Relaxed point defects in Mn3CoSi4 (R3)

Each is one defect in a periodic cell, named by the atoms that it adds and removes. Nearby atoms may have rearranged, and its site needn't be the most stable one. Unless it was free, the lattice is the bulk crystal's, which may come from another functional.

One interstitial Si atom (Co8Mn24Si33, net moment 45.4 μB), relaxed in r2SCAN with the lattice free:
65
Lattice="6.4365 3.7162 5.2332 -6.4364 3.7161 5.2331 0 -7.4322 5.2331" pbc="T T T"
Si 0.1 0.084 1.789
Mn 0.726 -2.245 2.598
Mn -2.281 0.435 2.58
Mn 1.67 1.792 2.617
Si -0.594 2.223 3.33
Si 2.197 -0.56 3.364
Si -1.462 -1.638 3.607
Co 0.041 0.083 4.064
Si -0.008 -3.686 4.41
Si -3.184 1.82 4.387
Si 3.247 1.96 4.387
Mn 0.747 -5.962 5.236
Mn -2.358 -3.202 5.236
Mn 1.585 -1.893 5.236
Mn -2.452 -0.395 5.233
Mn 0.882 2.451 5.158
Mn -1.576 3.623 5.158
Mn 4.8 3.701 5.233
Mn 4.014 -0.337 5.256
Mn -5.556 2.304 5.256
Si -1.569 -5.301 6.033
Si 2.171 -4.23 6.033
Si -0.627 -1.526 6.033
Si 1.518 0.262 5.962
Si -0.99 1.297 5.96
Si 2.603 4.121 5.96
Si -3.79 4.167 5.962
Si -4.205 0.228 6.458
Si 5.136 1.871 6.458
Co 2.97 1.898 6.639
Co -3.098 2.091 6.639
Co -0.009 -3.686 6.703
Si -0.009 3.746 6.887
Si -3.235 -1.948 7.022
Si 3.109 -1.761 7.021
Mn -2.541 -4.162 7.85
Mn 3.996 -3.998 7.814
Mn -5.564 -1.327 7.831
Mn 0.845 -1.254 7.85
Mn -1.74 -0.062 7.814
Mn 4.812 -0.054 7.831
Mn 0.662 1.423 7.856
Mn -2.356 4.328 7.856
Mn 1.669 5.489 7.856
Si -4.84 -3.443 8.598
Si 1.603 -3.431 8.563
Si -1.035 -2.417 8.563
Si 2.617 0.377 8.598
Si -1.622 2.111 8.621
Si 2.215 3.167 8.621
Si -0.618 5.962 8.621
Si 5.382 -2.253 8.84
Si -3.945 0.266 8.84
Co -0.008 3.747 9.021
Co -3.206 -1.897 9.297
Co 3.139 -1.811 9.296
Si -0.089 0.027 9.62
Mn 0.668 -2.267 10.391
Mn -2.373 0.501 10.466
Mn 1.517 1.84 10.489
Si -1.639 -1.611 11.193
Si 2.246 -0.621 11.195
Si -0.008 3.746 11.207
Si -0.957 1.708 11.691
Co 0.103 -0.182 11.872
